Relaxed crystal structures

Rh2PbSb (P-6m2), relaxed in r2SCAN:
{"group": "P-6m2", "cell": {"a": 4.002, "c": 5.728}, "sites": [["Rh", "2g", 0, 0, 0.2613], ["Pb", "1c", "1/3", "2/3", 0], ["Sb", "1f", "2/3", "1/3", 0.5]]}

Rh2MnPb (Fm-3m), relaxed in r2SCAN:
{"group": "Fm-3m", "cell": {"a": 6.357}, "sites": [["Rh", "8c", 0.25, 0.25, 0.25], ["Mn", "4a", 0, 0, 0], ["Pb", "4b", 0.5, 0.5, 0.5]]}

Rh2PtCu (R3m), relaxed in r2SCAN:
{"group": "R3m", "cell": {"a": 2.699, "c": 26.047}, "sites": [["Rh", "3a", 0, 0, 0], ["Rh", "3a", 0, 0, 0.7487], ["Cu", "3a", 0, 0, 0.4959], ["Pt", "3a", 0, 0, 0.2447]]}

Rh2PdPt (R3m), relaxed in r2SCAN:
{"group": "R3m", "cell": {"a": 2.731, "c": 26.81}, "sites": [["Rh", "3a", 0, 0, 0], ["Rh", "3a", 0, 0, 0.7454], ["Pd", "3a", 0, 0, 0.4955], ["Pt", "3a", 0, 0, 0.2489]]}

Rh2IrPd (R-3m), relaxed in r2SCAN:
{"group": "R-3m", "cell": {"a": 2.711, "c": 53.278}, "sites": [["Pd", "6c", 0, 0, 0.6884], ["Rh", "6c", 0, 0, 0.064], ["Rh", "6c", 0, 0, 0.4379], ["Ir", "6c", 0, 0, 0.8126]]}

Rh2PbTe (P-6m2), relaxed in r2SCAN:
{"group": "P-6m2", "cell": {"a": 4.044, "c": 5.693}, "sites": [["Rh", "2g", 0, 0, 0.2601], ["Pb", "1c", "1/3", "2/3", 0], ["Te", "1f", "2/3", "1/3", 0.5]]}
